Relaxed point defects in K3Sc3PoSe5 (P21/m)

Each is one defect in a periodic cell, named by the atoms that it adds and removes. Nearby atoms may have rearranged, and its site needn't be the most stable one. Unless it was free, the lattice is the bulk crystal's, which may come from another functional.

One Se vacancy (K24Po8Sc24Se39, net moment 1 μB), relaxed in r2SCAN:
95
Lattice="2.3558 8.1245 -7.6653 2.3558 -8.1245 -7.6653 -14.1062 0 -23.0097" pbc="T T T"
K -8.491 -1.012 -34.386
Po -11.137 -5.078 -32.307
Po -11.119 -1.003 -32.302
Po -11.119 3.034 -32.302
Sc -9.723 -3.057 -30.611
Sc -9.723 5.088 -30.611
Sc -6.225 -1.173 -30.514
Sc -9.927 1.016 -30.49
Se -8.61 -0.979 -29.188
Se -5.228 1.016 -29.206
Se -8.61 3.011 -29.188
Se -8.621 -5.078 -29.125
K -7.489 -3.03 -26.797
K -4.046 -0.997 -26.816
K -7.486 1.016 -26.801
K -7.489 5.061 -26.797
K -10.846 -5.081 -26.721
K -10.848 -1.028 -26.719
K -10.848 3.059 -26.719
Po -13.493 -1.015 -24.641
Se -6.429 -5.082 -24.477
Se -6.38 -1.012 -24.474
Se -2.942 1.016 -24.507
Se -6.38 3.043 -24.474
Se -9.778 -3.058 -24.418
Se -9.791 1.016 -24.43
Se -9.778 5.089 -24.418
Sc -5.2 -3.03 -23.003
Sc -8.65 -0.985 -22.953
Sc -1.797 -1.013 -23.025
Sc -5.215 1.016 -22.998
Sc -8.65 3.016 -22.953
Sc -5.2 5.061 -23.003
Sc -12.083 1.016 -22.943
Sc -8.581 -4.921 -22.849
Se -4.106 -5.08 -21.525
Se -10.977 -1.015 -21.46
Se -4.087 -1.016 -21.516
Se -7.507 1.016 -21.465
Se -0.655 1.016 -21.543
Se -4.087 3.047 -21.516
Se -7.49 -2.998 -21.425
Se -7.49 5.029 -21.425
K -6.402 -5.097 -19.151
K -2.987 -3.052 -19.201
K 0.44 -1.02 -19.212
K -9.805 1.016 -19.169
K -2.983 1.016 -19.196
K -2.987 5.083 -19.201
K -6.392 -1 -19.128
K -6.392 3.031 -19.128
Se -1.872 -5.077 -16.883
Se -1.879 -1.016 -16.88
Se 1.586 1.016 -16.865
Se -1.879 3.047 -16.88
Se -5.306 -3.047 -16.845
Se -8.785 -1.011 -16.812
Se -5.313 1.016 -16.834
Se -5.306 5.078 -16.845
Sc -4.153 -5.081 -15.36
Sc -0.745 -3.044 -15.398
Sc -4.161 -1.014 -15.357
Sc 2.676 -1.013 -15.391
Sc -0.746 1.016 -15.394
Sc -4.161 3.045 -15.357
Sc -0.745 5.075 -15.398
Sc -7.597 1.016 -15.338
Se 0.393 -5.076 -13.921
Se -3.017 -3.045 -13.881
Se -6.462 -1.013 -13.859
Se 0.393 -1.017 -13.922
Se -3.019 1.016 -13.878
Se 0.393 3.048 -13.922
Se -3.017 5.076 -13.881
Po 4.111 1.016 -13.692
K 1.472 -3.042 -11.619
K 1.461 1.016 -11.623
K 1.472 5.073 -11.619
K -1.916 -5.074 -11.546
K -1.908 -1.014 -11.549
K -5.337 1.016 -11.537
K -1.908 3.045 -11.549
Se -0.758 -3.047 -9.211
Se -4.228 -1.016 -9.218
Se -0.757 1.016 -9.205
Se -0.758 5.078 -9.211
Sc 0.321 -5.08 -7.726
Sc 0.301 -1.03 -7.733
Sc -3.099 1.016 -7.735
Sc 0.301 3.061 -7.733
Se -1.963 -1.017 -6.256
Po 1.756 -3.046 -6.036
Po 1.678 1.016 -5.974
Po 1.756 5.077 -6.036
K -0.943 1.016 -3.922
